Relaxed structures from a DFT study of these cases:
- a single Rh adatom on Cu(100)
- a 2-atom Rh cluster on Cu(100)
- a 3-atom Rh cluster on Cu(100)
- a 4-atom Rh cluster on Cu(100)
- a 5-atom Rh cluster on Cu(100)
- a 6-atom Rh cluster on Cu(100)

They can include metastable forms and reference structures, such as a clean host or a free molecule. Learned potentials proposed many of the starting structures, and made any amorphous part.

A slab (Cu80Rh3, net moment 2 μB), relaxed in RPBE with the first 32 atoms held:
83
Lattice="10.3891 0 0 0 10.3891 0 0 0 26.409" pbc="T T F"
Cu 0 0 2.063
Cu 2.598 0 2.063
Cu 5.194 0 2.063
Cu 7.792 0 2.063
Cu 0 2.598 2.063
Cu 2.598 2.598 2.063
Cu 5.194 2.598 2.063
Cu 7.792 2.598 2.063
Cu 0 5.194 2.063
Cu 2.598 5.194 2.063
Cu 5.194 5.194 2.063
Cu 7.792 5.194 2.063
Cu 0 7.792 2.063
Cu 2.598 7.792 2.063
Cu 5.194 7.792 2.063
Cu 7.792 7.792 2.063
Cu 1.299 1.299 3.9
Cu 3.896 1.299 3.9
Cu 6.493 1.299 3.9
Cu 9.091 1.299 3.9
Cu 1.299 3.896 3.9
Cu 3.896 3.896 3.9
Cu 6.493 3.896 3.9
Cu 9.091 3.896 3.9
Cu 1.299 6.493 3.9
Cu 3.896 6.493 3.9
Cu 6.493 6.493 3.9
Cu 9.091 6.493 3.9
Cu 1.299 9.091 3.9
Cu 3.896 9.091 3.9
Cu 6.493 9.091 3.9
Cu 9.091 9.091 3.9
Cu 5.201 0.004 5.744
Cu 7.786 0.004 5.743
Cu 2.602 2.598 5.73
Cu 10.385 2.598 5.73
Cu 2.602 5.197 5.732
Cu 5.201 5.191 5.744
Cu 7.786 5.191 5.744
Cu 10.385 5.197 5.732
Cu 0.003 7.792 5.729
Cu 2.595 7.792 5.729
Cu 5.202 7.792 5.744
Cu 7.785 7.792 5.744
Cu 2.602 10.387 5.732
Cu 10.385 10.387 5.731
Cu 5.205 2.597 5.756
Cu 7.781 2.597 5.755
Cu 1.299 1.291 7.555
Cu 3.901 1.295 7.575
Cu 6.493 1.299 7.632
Cu 9.086 1.295 7.575
Cu 1.299 3.904 7.556
Cu 3.901 3.899 7.575
Cu 6.493 3.895 7.632
Cu 9.086 3.899 7.575
Cu 1.299 6.496 7.572
Cu 3.895 6.495 7.57
Cu 6.493 6.481 7.6
Cu 9.091 6.495 7.569
Cu 1.299 9.088 7.572
Cu 3.895 9.089 7.569
Cu 6.493 9.103 7.599
Cu 9.091 9.089 7.569
Cu 0.015 -0.001 9.347
Cu 2.582 -0.001 9.347
Cu 0.044 2.597 9.333
Cu 2.553 2.597 9.333
Cu 0.015 5.196 9.347
Cu 2.582 5.196 9.348
Cu 2.6 7.792 9.348
Cu 10.387 7.792 9.348
Cu 5.064 2.597 9.415
Cu 7.923 2.597 9.414
Cu 5.137 5.245 9.413
Cu 7.85 5.245 9.413
Cu 5.184 7.792 9.361
Cu 7.803 7.792 9.361
Cu 5.137 10.339 9.413
Cu 7.85 10.339 9.413
Rh 6.495 1.286 11.04
Rh 6.495 3.908 11.04
Rh 6.52 2.598 13.063

A slab (Cu80Rh3, net moment 1.6 μB), relaxed in PBEsol with the first 32 atoms held:
83
Lattice="10.08 0 0 0 10.08 0 0 0 25.623" pbc="T T F"
Cu 0 0 2.002
Cu 2.52 0 2.002
Cu 5.04 0 2.002
Cu 7.56 0 2.002
Cu 0 2.52 2.002
Cu 2.52 2.52 2.002
Cu 5.04 2.52 2.002
Cu 7.56 2.52 2.002
Cu 0 5.04 2.002
Cu 2.52 5.04 2.002
Cu 5.04 5.04 2.002
Cu 7.56 5.04 2.002
Cu 0 7.56 2.002
Cu 2.52 7.56 2.002
Cu 5.04 7.56 2.002
Cu 7.56 7.56 2.002
Cu 1.26 1.26 3.783
Cu 3.78 1.26 3.783
Cu 6.3 1.26 3.783
Cu 8.82 1.26 3.783
Cu 1.26 3.78 3.783
Cu 3.78 3.78 3.783
Cu 6.3 3.78 3.783
Cu 8.82 3.78 3.783
Cu 1.26 6.3 3.783
Cu 3.78 6.3 3.783
Cu 6.3 6.3 3.783
Cu 8.82 6.3 3.783
Cu 1.26 8.82 3.783
Cu 3.78 8.82 3.783
Cu 6.3 8.82 3.783
Cu 8.82 8.82 3.783
Cu 5.046 0.005 5.574
Cu 7.554 0.005 5.574
Cu 2.525 2.52 5.56
Cu 5.051 2.52 5.586
Cu 7.548 2.52 5.586
Cu 10.075 2.52 5.56
Cu 2.523 5.043 5.561
Cu 5.046 5.036 5.574
Cu 7.554 5.036 5.574
Cu 10.077 5.043 5.561
Cu 0.005 7.56 5.559
Cu 2.516 7.56 5.558
Cu 5.047 7.56 5.573
Cu 7.553 7.56 5.573
Cu 2.523 10.077 5.561
Cu 10.077 10.077 5.561
Cu 1.26 1.253 7.332
Cu 3.781 1.254 7.348
Cu 8.819 1.254 7.348
Cu 1.26 3.787 7.333
Cu 3.781 3.786 7.349
Cu 8.819 3.786 7.348
Cu 1.26 6.302 7.35
Cu 3.776 6.305 7.342
Cu 8.824 6.305 7.342
Cu 1.26 8.818 7.349
Cu 3.776 8.815 7.342
Cu 8.824 8.815 7.342
Cu 6.3 1.26 7.413
Cu 6.3 3.78 7.413
Cu 6.3 6.289 7.374
Cu 6.3 8.831 7.374
Cu 0.016 0 9.076
Cu 2.504 0 9.076
Cu 0.045 2.52 9.064
Cu 2.475 2.52 9.064
Cu 4.904 2.52 9.129
Cu 7.697 2.52 9.128
Cu 0.016 5.04 9.076
Cu 2.504 5.04 9.077
Cu 4.974 5.098 9.131
Cu 7.626 5.098 9.131
Cu 2.523 7.56 9.076
Cu 5.031 7.56 9.09
Cu 7.569 7.56 9.09
Cu 10.077 7.56 9.076
Cu 4.974 10.022 9.131
Cu 7.626 10.022 9.131
Rh 6.302 1.234 10.705
Rh 6.302 3.806 10.704
Rh 6.32 2.52 12.678

A slab (Cu80Rh4, net moment 4.4 μB), relaxed in r2SCAN+rVV10 with the first 32 atoms held:
84
Lattice="10.0709 0 0 0 10.0709 0 0 0 25.6" pbc="T T F"
Cu 0 0 2
Cu 2.518 0 2
Cu 5.035 0 2
Cu 7.553 0 2
Cu 0 2.518 2
Cu 2.518 2.518 2
Cu 5.035 2.518 2
Cu 7.553 2.518 2
Cu 0 5.035 2
Cu 2.518 5.035 2
Cu 5.035 5.035 2
Cu 7.553 5.035 2
Cu 0 7.553 2
Cu 2.518 7.553 2
Cu 5.035 7.553 2
Cu 7.553 7.553 2
Cu 1.259 1.259 3.78
Cu 3.777 1.259 3.78
Cu 6.294 1.259 3.78
Cu 8.812 1.259 3.78
Cu 1.259 3.777 3.78
Cu 3.777 3.777 3.78
Cu 6.294 3.777 3.78
Cu 8.812 3.777 3.78
Cu 1.259 6.294 3.78
Cu 3.777 6.294 3.78
Cu 6.294 6.294 3.78
Cu 8.812 6.294 3.78
Cu 1.259 8.812 3.78
Cu 3.777 8.812 3.78
Cu 6.294 8.812 3.78
Cu 8.812 8.812 3.78
Cu 0 2.518 5.561
Cu 2.509 2.517 5.563
Cu 5.035 2.518 5.572
Cu 7.561 2.518 5.562
Cu 0.001 5.037 5.566
Cu 2.512 5.041 5.563
Cu 5.036 5.044 5.563
Cu 7.559 5.042 5.563
Cu 0.001 7.553 5.571
Cu 2.516 7.553 5.566
Cu 5.035 7.554 5.562
Cu 7.555 7.553 5.566
Cu 0 10.069 5.566
Cu 2.512 10.065 5.564
Cu 5.035 10.063 5.563
Cu 7.559 10.065 5.563
Cu 3.765 1.247 7.328
Cu 6.305 1.248 7.326
Cu 3.765 3.788 7.327
Cu 6.306 3.789 7.326
Cu 1.26 1.255 7.353
Cu 8.811 1.256 7.351
Cu 1.261 3.779 7.352
Cu 8.811 3.78 7.351
Cu 1.261 6.291 7.362
Cu 3.774 6.293 7.351
Cu 6.298 6.294 7.351
Cu 8.811 6.292 7.362
Cu 1.262 8.814 7.364
Cu 3.773 8.814 7.353
Cu 6.297 8.814 7.352
Cu 8.81 8.814 7.362
Cu 5.036 2.518 8.983
Cu 10.068 0.004 9.092
Cu 0 2.517 9.085
Cu 2.447 2.517 9.119
Cu 7.623 2.519 9.116
Cu 0.001 5.03 9.093
Cu 2.502 5.051 9.135
Cu 5.036 5.106 9.116
Cu 7.571 5.053 9.135
Cu 0.001 7.553 9.086
Cu 2.523 7.55 9.092
Cu 5.036 7.554 9.085
Cu 7.55 7.554 9.092
Cu 5.035 10.001 9.118
Cu 2.501 10.054 9.136
Cu 7.569 10.055 9.135
Rh 3.794 1.276 10.862
Rh 6.278 1.278 10.861
Rh 3.795 3.759 10.861
Rh 6.279 3.762 10.86

A slab (Cu80Rh4, net moment 3.3 μB), relaxed in r2SCAN+rVV10 with the first 32 atoms held:
84
Lattice="10.0709 0 0 0 10.0709 0 0 0 25.6" pbc="T T F"
Cu 0 0 2
Cu 2.518 0 2
Cu 5.035 0 2
Cu 7.553 0 2
Cu 0 2.518 2
Cu 2.518 2.518 2
Cu 5.035 2.518 2
Cu 7.553 2.518 2
Cu 0 5.035 2
Cu 2.518 5.035 2
Cu 5.035 5.035 2
Cu 7.553 5.035 2
Cu 0 7.553 2
Cu 2.518 7.553 2
Cu 5.035 7.553 2
Cu 7.553 7.553 2
Cu 1.259 1.259 3.78
Cu 3.777 1.259 3.78
Cu 6.294 1.259 3.78
Cu 8.812 1.259 3.78
Cu 1.259 3.777 3.78
Cu 3.777 3.777 3.78
Cu 6.294 3.777 3.78
Cu 8.812 3.777 3.78
Cu 1.259 6.294 3.78
Cu 3.777 6.294 3.78
Cu 6.294 6.294 3.78
Cu 8.812 6.294 3.78
Cu 1.259 8.812 3.78
Cu 3.777 8.812 3.78
Cu 6.294 8.812 3.78
Cu 8.812 8.812 3.78
Cu 0.003 2.521 5.551
Cu 2.518 2.513 5.559
Cu 5.032 2.512 5.556
Cu 7.552 2.516 5.552
Cu 0.003 5.032 5.551
Cu 2.518 5.04 5.559
Cu 5.032 5.042 5.556
Cu 7.552 5.037 5.553
Cu 0.003 7.561 5.572
Cu 2.524 7.562 5.576
Cu 5.032 7.566 5.583
Cu 7.548 7.562 5.578
Cu 0.003 10.063 5.572
Cu 2.524 10.062 5.576
Cu 5.032 10.059 5.583
Cu 7.548 10.062 5.578
Cu 1.252 1.263 7.337
Cu 6.294 1.259 7.344
Cu 8.821 1.269 7.325
Cu 1.262 3.777 7.344
Cu 3.77 3.777 7.335
Cu 6.291 3.777 7.321
Cu 8.818 3.777 7.332
Cu 1.252 6.29 7.337
Cu 6.294 6.294 7.344
Cu 8.821 6.285 7.326
Cu 3.775 1.256 7.353
Cu 3.775 6.297 7.353
Cu 1.263 8.812 7.382
Cu 3.779 8.812 7.425
Cu 6.293 8.812 7.415
Cu 8.809 8.812 7.379
Cu 0.015 0.044 9.129
Cu 2.457 0.079 9.129
Cu 7.591 0.135 9.112
Cu 0 2.527 9.074
Cu 2.516 2.535 9.08
Cu 5.038 2.558 9.071
Cu 7.55 2.559 9.064
Cu 0 5.026 9.074
Cu 2.516 5.018 9.08
Cu 5.038 4.995 9.071
Cu 7.55 4.994 9.064
Cu 7.591 7.418 9.112
Cu 0.015 7.51 9.129
Cu 2.457 7.474 9.129
Cu 5.04 0.126 9.16
Cu 5.04 7.428 9.16
Rh 3.704 8.812 10.72
Rh 6.368 8.812 10.753
Rh 8.799 8.812 10.781
Rh 5.014 8.811 12.7

A slab (Cu80Rh4, net moment 3.5 μB), relaxed in RPBE with the first 32 atoms held:
84
Lattice="10.3891 0 0 0 10.3891 0 0 0 26.409" pbc="T T F"
Cu 0 0 2.063
Cu 2.598 0 2.063
Cu 5.194 0 2.063
Cu 7.792 0 2.063
Cu 0 2.598 2.063
Cu 2.598 2.598 2.063
Cu 5.194 2.598 2.063
Cu 7.792 2.598 2.063
Cu 0 5.194 2.063
Cu 2.598 5.194 2.063
Cu 5.194 5.194 2.063
Cu 7.792 5.194 2.063
Cu 0 7.792 2.063
Cu 2.598 7.792 2.063
Cu 5.194 7.792 2.063
Cu 7.792 7.792 2.063
Cu 1.299 1.299 3.9
Cu 3.896 1.299 3.9
Cu 6.493 1.299 3.9
Cu 9.091 1.299 3.9
Cu 1.299 3.896 3.9
Cu 3.896 3.896 3.9
Cu 6.493 3.896 3.9
Cu 9.091 3.896 3.9
Cu 1.299 6.493 3.9
Cu 3.896 6.493 3.9
Cu 6.493 6.493 3.9
Cu 9.091 6.493 3.9
Cu 1.299 9.091 3.9
Cu 3.896 9.091 3.9
Cu 6.493 9.091 3.9
Cu 9.091 9.091 3.9
Cu 0 2.598 5.734
Cu 2.587 2.598 5.734
Cu 5.194 2.597 5.742
Cu 7.801 2.597 5.733
Cu 0.001 5.197 5.741
Cu 2.59 5.202 5.735
Cu 5.194 5.204 5.734
Cu 7.799 5.202 5.734
Cu 0.001 7.792 5.746
Cu 2.596 7.792 5.741
Cu 5.195 7.792 5.734
Cu 7.794 7.792 5.74
Cu 0 10.387 5.741
Cu 2.59 10.383 5.735
Cu 5.194 10.379 5.733
Cu 7.799 10.382 5.734
Cu 3.884 1.288 7.546
Cu 6.503 1.286 7.543
Cu 3.884 3.907 7.546
Cu 6.504 3.907 7.544
Cu 1.303 1.298 7.581
Cu 9.084 1.296 7.577
Cu 1.304 3.899 7.582
Cu 9.085 3.9 7.578
Cu 1.307 6.489 7.594
Cu 3.893 6.487 7.58
Cu 6.497 6.486 7.578
Cu 9.086 6.488 7.592
Cu 1.305 9.098 7.593
Cu 3.894 9.097 7.579
Cu 6.497 9.095 7.578
Cu 9.086 9.096 7.592
Cu 5.194 2.596 9.247
Cu 10.379 2.598 9.345
Cu 5.197 7.787 9.341
Cu 10.386 0.006 9.364
Cu 2.529 2.597 9.403
Cu 7.855 2.598 9.394
Cu 0.003 5.192 9.361
Cu 2.591 5.205 9.426
Cu 7.802 5.203 9.422
Cu 5.196 5.259 9.399
Cu 0.002 7.793 9.357
Cu 2.605 7.799 9.366
Cu 7.789 7.789 9.362
Cu 5.196 10.321 9.399
Cu 2.588 10.383 9.423
Cu 7.801 10.379 9.421
Rh 3.94 1.333 11.17
Rh 6.462 1.339 11.166
Rh 3.94 3.853 11.17
Rh 6.459 3.858 11.167

A slab (Cu80Rh4, net moment 2.7 μB), relaxed in PBEsol with the first 32 atoms held:
84
Lattice="10.08 0 0 0 10.08 0 0 0 25.623" pbc="T T F"
Cu 0 0 2.002
Cu 2.52 0 2.002
Cu 5.04 0 2.002
Cu 7.56 0 2.002
Cu 0 2.52 2.002
Cu 2.52 2.52 2.002
Cu 5.04 2.52 2.002
Cu 7.56 2.52 2.002
Cu 0 5.04 2.002
Cu 2.52 5.04 2.002
Cu 5.04 5.04 2.002
Cu 7.56 5.04 2.002
Cu 0 7.56 2.002
Cu 2.52 7.56 2.002
Cu 5.04 7.56 2.002
Cu 7.56 7.56 2.002
Cu 1.26 1.26 3.783
Cu 3.78 1.26 3.783
Cu 6.3 1.26 3.783
Cu 8.82 1.26 3.783
Cu 1.26 3.78 3.783
Cu 3.78 3.78 3.783
Cu 6.3 3.78 3.783
Cu 8.82 3.78 3.783
Cu 1.26 6.3 3.783
Cu 3.78 6.3 3.783
Cu 6.3 6.3 3.783
Cu 8.82 6.3 3.783
Cu 1.26 8.82 3.783
Cu 3.78 8.82 3.783
Cu 6.3 8.82 3.783
Cu 8.82 8.82 3.783
Cu 0 2.52 5.565
Cu 2.512 2.52 5.565
Cu 5.04 2.52 5.576
Cu 7.568 2.52 5.565
Cu 0 5.042 5.57
Cu 2.514 5.046 5.565
Cu 5.04 5.048 5.566
Cu 7.567 5.047 5.565
Cu 0 7.56 5.573
Cu 2.518 7.56 5.57
Cu 5.04 7.56 5.565
Cu 7.562 7.56 5.57
Cu 0 10.078 5.57
Cu 2.514 10.073 5.565
Cu 5.04 10.072 5.565
Cu 7.566 10.074 5.565
Cu 3.766 1.246 7.328
Cu 6.313 1.247 7.327
Cu 3.766 3.793 7.328
Cu 6.314 3.794 7.327
Cu 1.262 1.256 7.355
Cu 8.818 1.256 7.354
Cu 1.262 3.784 7.355
Cu 8.818 3.784 7.354
Cu 1.263 6.297 7.366
Cu 3.776 6.298 7.355
Cu 6.304 6.298 7.355
Cu 8.817 6.298 7.366
Cu 1.263 8.823 7.367
Cu 3.776 8.822 7.355
Cu 6.304 8.822 7.354
Cu 8.817 8.823 7.365
Cu 5.04 2.52 8.973
Cu 10.078 0.004 9.093
Cu 0 2.52 9.081
Cu 2.449 2.52 9.117
Cu 7.631 2.52 9.115
Cu 0 5.036 9.093
Cu 2.503 5.057 9.145
Cu 5.041 5.111 9.116
Cu 7.578 5.058 9.144
Cu 0 7.56 9.086
Cu 2.525 7.559 9.094
Cu 5.04 7.56 9.081
Cu 7.557 7.561 9.093
Cu 5.04 10.009 9.116
Cu 2.502 10.062 9.145
Cu 7.577 10.063 9.143
Rh 3.81 1.288 10.839
Rh 6.273 1.288 10.838
Rh 3.811 3.751 10.838
Rh 6.273 3.751 10.838

A slab (Cu80Rh4, net moment 2.6 μB), relaxed in RPBE with the first 32 atoms held:
84
Lattice="10.3891 0 0 0 10.3891 0 0 0 26.409" pbc="T T F"
Cu 0 0 2.063
Cu 2.598 0 2.063
Cu 5.194 0 2.063
Cu 7.792 0 2.063
Cu 0 2.598 2.063
Cu 2.598 2.598 2.063
Cu 5.194 2.598 2.063
Cu 7.792 2.598 2.063
Cu 0 5.194 2.063
Cu 2.598 5.194 2.063
Cu 5.194 5.194 2.063
Cu 7.792 5.194 2.063
Cu 0 7.792 2.063
Cu 2.598 7.792 2.063
Cu 5.194 7.792 2.063
Cu 7.792 7.792 2.063
Cu 1.299 1.299 3.9
Cu 3.896 1.299 3.9
Cu 6.493 1.299 3.9
Cu 9.091 1.299 3.9
Cu 1.299 3.896 3.9
Cu 3.896 3.896 3.9
Cu 6.493 3.896 3.9
Cu 9.091 3.896 3.9
Cu 1.299 6.493 3.9
Cu 3.896 6.493 3.9
Cu 6.493 6.493 3.9
Cu 9.091 6.493 3.9
Cu 1.299 9.091 3.9
Cu 3.896 9.091 3.9
Cu 6.493 9.091 3.9
Cu 9.091 9.091 3.9
Cu 0.004 2.599 5.723
Cu 2.597 2.591 5.731
Cu 5.191 2.59 5.726
Cu 7.792 2.595 5.722
Cu 0.004 5.193 5.723
Cu 2.597 5.201 5.732
Cu 5.191 5.202 5.727
Cu 7.792 5.197 5.723
Cu 0.004 7.801 5.747
Cu 2.603 7.801 5.749
Cu 7.788 7.801 5.75
Cu 0.004 10.38 5.747
Cu 2.603 10.38 5.749
Cu 7.788 10.38 5.75
Cu 5.19 7.805 5.756
Cu 5.19 10.376 5.756
Cu 6.49 3.896 7.539
Cu 1.292 1.296 7.569
Cu 3.895 1.291 7.581
Cu 6.493 1.296 7.568
Cu 9.098 1.306 7.552
Cu 1.301 3.896 7.566
Cu 3.888 3.896 7.556
Cu 9.098 3.896 7.552
Cu 1.292 6.496 7.57
Cu 3.895 6.501 7.581
Cu 6.493 6.496 7.568
Cu 9.098 6.487 7.552
Cu 1.303 9.091 7.616
Cu 6.492 9.091 7.636
Cu 9.085 9.091 7.606
Cu 3.899 9.091 7.654
Cu -0.001 2.607 9.341
Cu 2.595 2.615 9.346
Cu 5.198 2.64 9.332
Cu 7.788 2.641 9.326
Cu -0.001 5.185 9.341
Cu 2.595 5.177 9.346
Cu 5.198 5.152 9.332
Cu 7.788 5.151 9.326
Cu 0.007 0.043 9.412
Cu 2.543 0.073 9.417
Cu 5.209 0.125 9.44
Cu 7.822 0.137 9.395
Cu 0.007 7.749 9.413
Cu 2.543 7.719 9.417
Cu 5.209 7.667 9.44
Cu 7.822 7.655 9.395
Rh 3.866 9.091 11.021
Rh 6.573 9.091 11.08
Rh 9.046 9.091 11.079
Rh 5.193 9.09 13.044

A slab (Cu80Rh4, net moment 2 μB), relaxed in PBEsol with the first 32 atoms held:
84
Lattice="10.08 0 0 0 10.08 0 0 0 25.623" pbc="T T F"
Cu 0 0 2.002
Cu 2.52 0 2.002
Cu 5.04 0 2.002
Cu 7.56 0 2.002
Cu 0 2.52 2.002
Cu 2.52 2.52 2.002
Cu 5.04 2.52 2.002
Cu 7.56 2.52 2.002
Cu 0 5.04 2.002
Cu 2.52 5.04 2.002
Cu 5.04 5.04 2.002
Cu 7.56 5.04 2.002
Cu 0 7.56 2.002
Cu 2.52 7.56 2.002
Cu 5.04 7.56 2.002
Cu 7.56 7.56 2.002
Cu 1.26 1.26 3.783
Cu 3.78 1.26 3.783
Cu 6.3 1.26 3.783
Cu 8.82 1.26 3.783
Cu 1.26 3.78 3.783
Cu 3.78 3.78 3.783
Cu 6.3 3.78 3.783
Cu 8.82 3.78 3.783
Cu 1.26 6.3 3.783
Cu 3.78 6.3 3.783
Cu 6.3 6.3 3.783
Cu 8.82 6.3 3.783
Cu 1.26 8.82 3.783
Cu 3.78 8.82 3.783
Cu 6.3 8.82 3.783
Cu 8.82 8.82 3.783
Cu 0.003 2.523 5.553
Cu 2.52 2.515 5.56
Cu 5.036 2.514 5.557
Cu 7.56 2.518 5.553
Cu 0.003 5.037 5.553
Cu 2.52 5.045 5.561
Cu 5.036 5.047 5.557
Cu 7.56 5.042 5.553
Cu 0.003 7.569 5.576
Cu 2.526 7.57 5.579
Cu 5.036 7.573 5.586
Cu 7.556 7.57 5.58
Cu 0.003 10.071 5.576
Cu 2.526 10.07 5.579
Cu 5.036 10.067 5.586
Cu 7.556 10.07 5.58
Cu 1.254 1.262 7.34
Cu 6.301 1.261 7.34
Cu 8.828 1.268 7.327
Cu 1.262 3.78 7.343
Cu 3.772 3.78 7.333
Cu 6.297 3.78 7.317
Cu 8.826 3.78 7.33
Cu 1.254 6.298 7.34
Cu 6.301 6.299 7.341
Cu 8.828 6.292 7.327
Cu 3.778 1.255 7.355
Cu 3.778 6.305 7.355
Cu 1.265 8.82 7.39
Cu 3.782 8.82 7.432
Cu 6.299 8.82 7.415
Cu 8.816 8.82 7.384
Cu 0.013 0.048 9.131
Cu 2.461 0.079 9.137
Cu 7.591 0.137 9.116
Cu -0.001 2.53 9.069
Cu 2.518 2.538 9.075
Cu 5.043 2.562 9.062
Cu 7.556 2.562 9.057
Cu -0.001 5.03 9.069
Cu 2.518 5.022 9.075
Cu 5.043 4.998 9.062
Cu 7.556 4.998 9.057
Cu 7.591 7.423 9.116
Cu 0.013 7.512 9.131
Cu 2.461 7.481 9.137
Cu 5.054 0.129 9.156
Cu 5.054 7.431 9.156
Rh 3.736 8.82 10.69
Rh 6.381 8.82 10.761
Rh 8.798 8.82 10.756
Rh 5.018 8.821 12.664

A slab (Cu80Rh5, net moment 4.5 μB), relaxed in r2SCAN+rVV10 with the first 32 atoms held:
85
Lattice="10.0709 0 0 0 10.0709 0 0 0 25.6" pbc="T T F"
Cu 0 0 2
Cu 2.518 0 2
Cu 5.035 0 2
Cu 7.553 0 2
Cu 0 2.518 2
Cu 2.518 2.518 2
Cu 5.035 2.518 2
Cu 7.553 2.518 2
Cu 0 5.035 2
Cu 2.518 5.035 2
Cu 5.035 5.035 2
Cu 7.553 5.035 2
Cu 0 7.553 2
Cu 2.518 7.553 2
Cu 5.035 7.553 2
Cu 7.553 7.553 2
Cu 1.259 1.259 3.78
Cu 3.777 1.259 3.78
Cu 6.294 1.259 3.78
Cu 8.812 1.259 3.78
Cu 1.259 3.777 3.78
Cu 3.777 3.777 3.78
Cu 6.294 3.777 3.78
Cu 8.812 3.777 3.78
Cu 1.259 6.294 3.78
Cu 3.777 6.294 3.78
Cu 6.294 6.294 3.78
Cu 8.812 6.294 3.78
Cu 1.259 8.812 3.78
Cu 3.777 8.812 3.78
Cu 6.294 8.812 3.78
Cu 8.812 8.812 3.78
Cu 2.509 2.522 5.568
Cu 5.04 2.521 5.571
Cu 7.563 2.521 5.566
Cu 10.066 2.522 5.567
Cu 2.511 5.041 5.566
Cu 5.04 5.042 5.562
Cu 7.561 5.039 5.567
Cu 10.066 5.038 5.571
Cu 2.516 7.553 5.561
Cu 5.039 7.55 5.56
Cu 7.557 7.551 5.568
Cu 10.065 7.553 5.569
Cu 2.512 10.063 5.555
Cu 5.04 10.063 5.559
Cu 7.561 10.066 5.564
Cu 10.064 10.069 5.562
Cu 1.246 1.247 7.329
Cu 3.771 1.241 7.31
Cu 6.313 1.242 7.324
Cu 3.769 3.793 7.331
Cu 6.311 3.786 7.333
Cu 3.774 6.295 7.345
Cu 3.78 8.812 7.339
Cu 8.811 1.266 7.365
Cu 1.249 3.788 7.354
Cu 8.817 3.782 7.378
Cu 1.251 6.298 7.353
Cu 6.303 6.292 7.352
Cu 8.811 6.282 7.376
Cu 1.256 8.816 7.351
Cu 6.3 8.812 7.354
Cu 8.804 8.818 7.366
Cu 2.469 2.461 9.041
Cu 5.05 2.498 8.983
Cu 7.613 2.52 9.142
Cu 10.064 2.495 9.14
Cu 2.508 5.123 9.123
Cu 5.048 5.103 9.117
Cu 0 7.565 9.09
Cu 2.523 7.58 9.08
Cu 5.033 7.55 9.08
Cu 7.55 7.552 9.096
Cu 2.508 10.039 9.118
Cu 5.034 9.999 9.117
Cu 0.001 10.066 9.095
Cu 7.566 10.061 9.148
Cu 7.56 5.047 9.163
Cu 10.057 5.064 9.164
Rh 3.769 3.739 10.796
Rh 1.3 3.765 10.835
Rh 3.77 1.254 10.867
Rh 6.264 1.266 10.883
Rh 6.242 3.751 10.903

A slab (Cu80Rh5, net moment 5.8 μB), relaxed in r2SCAN+rVV10 with the first 32 atoms held:
85
Lattice="10.0709 0 0 0 10.0709 0 0 0 25.6" pbc="T T F"
Cu 0 0 2
Cu 2.518 0 2
Cu 5.035 0 2
Cu 7.553 0 2
Cu 0 2.518 2
Cu 2.518 2.518 2
Cu 5.035 2.518 2
Cu 7.553 2.518 2
Cu 0 5.035 2
Cu 2.518 5.035 2
Cu 5.035 5.035 2
Cu 7.553 5.035 2
Cu 0 7.553 2
Cu 2.518 7.553 2
Cu 5.035 7.553 2
Cu 7.553 7.553 2
Cu 1.259 1.259 3.78
Cu 3.777 1.259 3.78
Cu 6.294 1.259 3.78
Cu 8.812 1.259 3.78
Cu 1.259 3.777 3.78
Cu 3.777 3.777 3.78
Cu 6.294 3.777 3.78
Cu 8.812 3.777 3.78
Cu 1.259 6.294 3.78
Cu 3.777 6.294 3.78
Cu 6.294 6.294 3.78
Cu 8.812 6.294 3.78
Cu 1.259 8.812 3.78
Cu 3.777 8.812 3.78
Cu 6.294 8.812 3.78
Cu 8.812 8.812 3.78
Cu 0 -0.001 5.563
Cu 2.517 -0.001 5.564
Cu 5.035 0 5.569
Cu 0 2.518 5.563
Cu 2.518 2.518 5.569
Cu 5.035 2.518 5.584
Cu 7.553 2.518 5.569
Cu 0 5.036 5.563
Cu 2.517 5.037 5.564
Cu 5.035 5.036 5.569
Cu 7.554 5.037 5.564
Cu 0 7.553 5.55
Cu 2.517 7.553 5.563
Cu 5.035 7.553 5.563
Cu 7.554 7.553 5.563
Cu 7.554 10.07 5.564
Cu 1.26 1.255 7.35
Cu 8.811 1.255 7.35
Cu 1.26 3.781 7.35
Cu 8.811 3.781 7.35
Cu 1.255 6.298 7.344
Cu 6.299 6.293 7.35
Cu 8.816 6.298 7.344
Cu 1.255 8.809 7.344
Cu 3.772 8.813 7.35
Cu 6.299 8.813 7.35
Cu 8.816 8.809 7.344
Cu 3.766 1.248 7.355
Cu 6.305 1.248 7.355
Cu 3.766 3.787 7.356
Cu 6.305 3.787 7.356
Cu 3.772 6.293 7.35
Cu 5.035 2.518 9.032
Cu 0 0 9.088
Cu 0 2.518 9.085
Cu 2.429 2.518 9.122
Cu 7.641 2.518 9.122
Cu 0 5.036 9.088
Cu 2.474 5.079 9.122
Cu 5.035 5.124 9.122
Cu 7.597 5.079 9.122
Cu 0 7.553 9.076
Cu 2.518 7.553 9.088
Cu 5.036 7.553 9.085
Cu 7.554 7.553 9.088
Cu 2.474 10.027 9.122
Cu 5.035 9.983 9.122
Cu 7.597 10.027 9.122
Rh 3.764 1.246 10.838
Rh 6.306 1.246 10.838
Rh 3.764 3.789 10.838
Rh 6.307 3.789 10.838
Rh 5.035 2.518 12.647
